Tetragonal LiCuAl2Se2S2 from first principles

LiCuAl2Se2S2 was built from LiCuAl2Se4 (I-4; itself a constructed crystal) by making a 2 + 2 superlattice of Se and S (001) planes.

How was it computed?
HSE06: hybrid DFT (VASP), gave the structure
r2SCAN: meta-GGA DFT (VASP), relaxed for itself
PET-OMat-S: machine-learned potential, relaxed for itself

Computing times, on virtual CPUs of a shared Intel Xeon server
Method | k-points | One run
HSE06 (VASP) | 3×3×2 | 4.1 min on 12 CPUs
r2SCAN (VASP) | 5×5×3 | 5.3 min on 4 CPUs
r2SCAN+D4 (VASP) | 5×5×3 | 13 min on 1 CPU
PET-OMat-S | n/a | under 1 s on 1 CPU
One run is the wall time to compute the 16-atom cell from scratch, at fixed geometry with those k-points, plus any analysis of its bands, orbitals and charges, which differs between methods. Semilocal runs correct the energies, forces and stresses of HSE06 (VASP) for a coarse k-mesh, and a single run's time leaves them out.

The formation energy's elemental references include the S8 molecule. The HSE06 k-mesh is coarse, which can put its gap about 0.05 eV off.

Where are the atoms?
The crystal is tetragonal (P-4). Its primitive cell in extended XYZ format, in Å:
16
Lattice="0 -5.578 0 -5.578 0 0 0 0 -10.64" pbc="T T T"
Li 0 0 -10.4
Li -2.789 -2.789 -5.56
Al -2.789 -2.789 -10.527
Al 0 0 -5.433
Al -2.789 0 -7.98
Al 0 -2.789 -2.66
Cu 0 -2.789 -7.98
Cu -2.789 0 -2.66
S -1.534 -1.438 -9.209
S -4.227 -1.255 -6.751
S -4.044 -4.14 -9.209
S -1.351 -4.323 -6.751
Se -4.226 -4.18 -4.055
Se -1.391 -4.141 -1.265
Se -1.352 -1.398 -4.055
Se -4.187 -1.437 -1.265

What does the calculation predict?
Method | Band gap (eV) | Formation energy (eV/atom) | Volume per atom (Å³) | Bulk modulus (GPa)
HSE06 | 3.43 | −1.103 | 20.69 | n/a
r2SCAN | 2.53 | −1.118 | 20.51 | n/a
PET-OMat-S | n/a | −0.950 | 20.93 | 55

In HSE06 the gap is nearly direct in this ordered cell; the valence edge is mainly Cu d and Se p; the conduction edge is mainly Al s, S s and Se s.

What is known of its stability?
At 0 K, PET-OMat-S finds no imaginary vibration in a supercell of 64 atoms.